Relaxed structures: Zn0.125Cd0.875Se/Hg0.625Zn0.0625Cd0.3125Se on Zn0.25Cd0.75Se(001)

Each layer is strained to the substrate's lattice, and an alloy is one quasirandom cell.

Bulk Hg0.625Zn0.0625Cd0.3125Se, strained in its (001) plane (Hg0.625Zn0.0625Cd0.3125Se), relaxed in r2SCAN+rVV10:
{"group": "Pm", "cell": {"a": 8.482, "b": 8.482, "c": 12.577, "beta": 90.0}, "sites": [["Cd", "1a", 0.501, 0, 0.0633], ["Cd", "1b", 0.4993, 0.5, 0.5628], ["Cd", "1b", 0.9988, 0.5, 0.0608], ["Cd", "2c", 0.7478, 0.2544, 0.8164], ["Hg", "1a", 0.0001, 0, 0.5632], ["Hg", "1a", 0.5004, 0, 0.5627], ["Hg", "1a", 0.9988, 0, 0.0616], ["Hg", "1b", 0.9995, 0.5, 0.5635], ["Hg", "2c", 0.2529, 0.2549, 0.816], ["Hg", "2c", 0.2544, 0.2522, 0.3088], ["Hg", "2c", 0.7453, 0.2523, 0.3089], ["Se", "1a", 0.251, 0, 0.4348], ["Se", "1a", 0.2517, 0, 0.9384], ["Se", "1a", 0.7476, 0, 0.9361], ["Se", "1a", 0.7495, 0, 0.4345], ["Se", "1b", 0.2509, 0.5, 0.4379], ["Se", "1b", 0.2636, 0.5, 0.9488], ["Se", "1b", 0.7364, 0.5, 0.9464], ["Se", "1b", 0.748, 0.5, 0.4379], ["Se", "2c", 0.5, 0.2635, 0.1764], ["Se", "2c", 0.5019, 0.2519, 0.6881], ["Se", "2c", 0.9991, 0.2509, 0.6918], ["Se", "2c", 0.9997, 0.2514, 0.1863], ["Zn", "1b", 0.501, 0.5, 0.0622]]}

A superlattice of the two layers (27 Cd, 15 Hg, 48 Se and 6 Zn atoms), relaxed in r2SCAN:
96
Lattice="8.4825 0 0 0 8.4825 0 0 0 37.2814" pbc="T T T"
Zn 8.451 0.04 0.733
Cd 8.449 4.223 0.737
Cd 4.274 0.03 0.764
Cd 4.28 4.214 0.782
Se 2 0.012 2.139
Se 6.481 0.119 2.256
Se 2.112 4.24 2.263
Se 6.375 4.127 2.38
Cd 2.107 2.091 3.78
Zn 6.391 2.095 3.773
Cd 2.097 6.402 3.757
Cd 6.381 6.396 3.755
Se 4.358 2.104 5.204
Se 8.374 2.117 5.241
Se 0 6.362 5.342
Se 4.237 6.366 5.304
Cd 4.257 0.024 6.846
Cd 8.466 0.028 6.857
Cd 4.259 4.208 6.851
Cd 8.468 4.211 6.864
Se 2.119 0.007 8.406
Se 2.114 4.237 8.439
Se 6.361 8.48 8.434
Se 6.37 4.24 8.465
Cd 2.08 2.103 10.009
Cd 6.396 2.1 10.017
Cd 2.078 6.384 10.022
Cd 6.392 6.38 10.025
Se 4.238 2.112 11.517
Se 4.242 6.368 11.549
Se 8.479 2 11.648
Se 8.466 6.493 11.68
Cd 4.264 0.017 13.112
Zn 8.456 0.026 13.144
Cd 4.272 4.223 13.08
Cd 8.455 4.232 13.085
Se 2.024 0.003 14.533
Se 6.449 0.115 14.633
Se 2.128 4.24 14.592
Se 6.358 4.132 14.692
Cd 2.145 2.109 16.138
Zn 6.355 2.12 16.118
Cd 2.142 6.375 16.123
Cd 6.348 6.376 16.106
Se 8.372 2.132 17.527
Se 4.365 2.208 17.61
Se 0 6.347 17.643
Se 4.25 6.262 17.723
Cd 4.271 0.026 19.129
Zn 4.274 4.21 19.115
Hg 8.465 0.035 19.16
Cd 8.468 4.203 19.167
Se 2.252 4.201 20.552
Se 6.244 4.225 20.607
Se 2.143 0.017 20.695
Se 6.347 0.005 20.75
Hg 2.145 6.311 22.213
Hg 2.145 2.155 22.277
Hg 6.342 2.159 22.298
Hg 6.343 6.314 22.273
Se 0.019 6.35 23.838
Se 0.009 2.126 23.872
Se 4.236 2.124 23.917
Se 4.226 6.339 23.883
Hg 0.003 4.249 25.48
Cd 4.237 4.241 25.478
Hg 0.004 8.47 25.484
Hg 4.238 8.461 25.487
Se 2.139 4.257 27.066
Se 6.343 4.257 27.06
Se 2.131 8.473 27.116
Se 6.353 8.472 27.11
Hg 2.168 2.147 28.686
Hg 6.313 2.147 28.685
Cd 2.162 6.339 28.687
Cd 6.318 6.34 28.686
Se 0 2.141 30.225
Se -0.001 6.334 30.188
Se 4.239 6.236 30.338
Se 4.238 2.247 30.379
Cd 0.005 4.253 31.809
Zn 4.234 4.258 31.834
Hg 0.005 8.468 31.765
Cd 4.23 8.468 31.774
Se 2.215 4.266 33.279
Se 6.264 4.256 33.255
Se 6.354 8.472 33.331
Se 2.122 8.461 33.358
Hg 2.098 2.142 34.899
Hg 6.376 2.142 34.883
Hg 6.377 6.345 34.921
Hg 2.097 6.345 34.978
Se 8.47 2.029 36.535
Se 4.245 2.132 36.466
Se 4.262 6.353 36.533
Se 8.45 6.469 36.601
